Relaxed crystal structures

WOF4 (I4), relaxed in r2SCAN:
{"group": "I4", "cell": {"a": 6.557, "c": 3.972}, "sites": [["W", "2a", 0, 0, 0], ["O", "2a", 0, 0, 0.4324], ["F", "8c", 0.2639, 0.0845, -0.0815]]}

CsW(O2)F5 (C2), relaxed in r2SCAN+rVV10:
{"group": "C2", "cell": {"a": 7.831, "b": 6.835, "c": 5.637, "beta": 91.16}, "sites": [["W", "2a", 0, 0, 0], ["Cs", "2b", 0, 0.567, 0.5], ["F", "2a", 0, -0.2815, 0], ["F", "4c", 0.1789, -0.0558, 0.2268], ["F", "4c", -0.1537, -0.0196, 0.2487], ["O", "4c", 0.0696, 0.2565, 0.0867]]}

CsW2(NO2)F14 (P-1), relaxed in r2SCAN+rVV10:
{"group": "P-1", "cell": {"a": 5.007, "b": 5.91, "c": 9.899, "alpha": 100.51, "beta": 93.09, "gamma": 85.22}, "sites": [["N", "1a", 0, 0, 0], ["Cs", "1b", 0, 0, 0.5], ["O", "2i", -0.0819, 0.1448, -0.0519], ["W", "2i", 0.5343, 0.4243, 0.26], ["F", "2i", 0.8084, 0.1768, 0.2191], ["F", "2i", 0.7496, 0.4488, 0.4233], ["F", "2i", 0.3845, 0.214, 0.3507], ["F", "2i", 0.3778, 0.2304, 0.1042], ["F", "2i", 0.6931, 0.5177, 0.1155], ["F", "2i", 0.5514, 0.7455, 0.3233], ["F", "2i", 0.1758, 0.5453, 0.2602]]}

CsW(O2)F5 (Cm), relaxed in r2SCAN+rVV10:
{"group": "Cm", "cell": {"a": 7.98, "b": 6.815, "c": 5.478, "beta": 92.21}, "sites": [["W", "2a", 0, 0, 0], ["Cs", "2a", 0.4963, 0, 0.4829], ["O", "4b", 0.1333, 0.1062, 0.2654], ["F", "2a", -0.1421, 0, -0.2896], ["F", "4b", -0.029, 0.276, -0.0488], ["F", "2a", -0.1961, 0, 0.1746], ["F", "2a", 0.1758, 0, -0.2131]]}

CsWOF6 (Cm), relaxed in r2SCAN+rVV10:
{"group": "Cm", "cell": {"a": 8.09, "b": 6.704, "c": 10.866, "beta": 92.64}, "sites": [["W", "2a", 0, 0, 0], ["W", "2a", 0.0214, 0, 0.5075], ["Cs", "2a", 0.5118, 0, 0.238], ["Cs", "2a", 0.4879, 0, 0.7347], ["O", "4b", 0.1652, 0.1081, 0.112], ["F", "2a", -0.1868, 0, -0.1128], ["F", "4b", -0.0328, 0.2803, -0.0224], ["F", "2a", -0.1548, 0, 0.1234], ["F", "2a", 0.1337, 0, -0.1352], ["F", "2a", -0.1661, 0, 0.3948], ["F", "4b", -0.0328, 0.2715, 0.4706], ["F", "4b", 0.17, 0.1674, 0.6027], ["F", "2a", -0.1185, 0, 0.6375], ["F", "2a", 0.1629, 0, 0.3779]]}

(NO2)W2F13 (P-1), relaxed in r2SCAN+rVV10:
{"group": "P-1", "cell": {"a": 4.937, "b": 5.236, "c": 9.641, "alpha": 103.85, "beta": 76.24, "gamma": 87.98}, "sites": [["N", "1a", 0, 0, 0], ["F", "1h", 0.5, 0.5, 0.5], ["O", "2i", -0.0423, 0.1766, -0.0401], ["W", "2i", 0.3879, 0.4799, 0.3018], ["F", "2i", 0.7041, 0.2392, 0.2565], ["F", "2i", 0.1405, 0.29, 0.4019], ["F", "2i", 0.3279, 0.2185, 0.1376], ["F", "2i", 0.5942, 0.5898, 0.1398], ["F", "2i", 0.4113, 0.8273, 0.3912], ["F", "2i", 0.064, 0.6342, 0.2752]]}

CsW2(NO2)F14 (Pa-3), relaxed in r2SCAN+rVV10:
{"group": "Pa-3", "cell": {"a": 10.626}, "sites": [["N", "4a", 0, 0, 0], ["Cs", "4b", 0.5, 0.5, 0.5], ["O", "8c", 0.0606, 0.0606, 0.0606], ["W", "8c", 0.2455, 0.2455, 0.2455], ["F", "8c", 0.3476, 0.3476, 0.3476], ["F", "24d", 0.369, 0.3078, 0.1344], ["F", "24d", 0.2828, 0.0995, 0.1489]]}

CsW2(NO2)F14 (P-1), relaxed in r2SCAN+rVV10:
{"group": "P-1", "cell": {"a": 7.234, "b": 7.385, "c": 6.794, "alpha": 63.05, "beta": 65.69, "gamma": 67.05}, "sites": [["N", "1a", 0, 0, 0], ["Cs", "1h", 0.5, 0.5, 0.5], ["O", "2i", -0.099, 0.1597, -0.0004], ["W", "2i", 0.2469, 0.1838, 0.2968], ["F", "2i", 0.1717, 0.2499, 0.5648], ["F", "2i", 0.3231, -0.073, 0.5309], ["F", "2i", 0.5254, 0.0762, 0.1491], ["F", "2i", 0.3445, 0.4234, 0.1861], ["F", "2i", -0.0342, 0.3296, 0.3261], ["F", "2i", 0.1525, -0.0121, 0.2731], ["F", "2i", 0.2408, 0.3028, -0.0159]]}
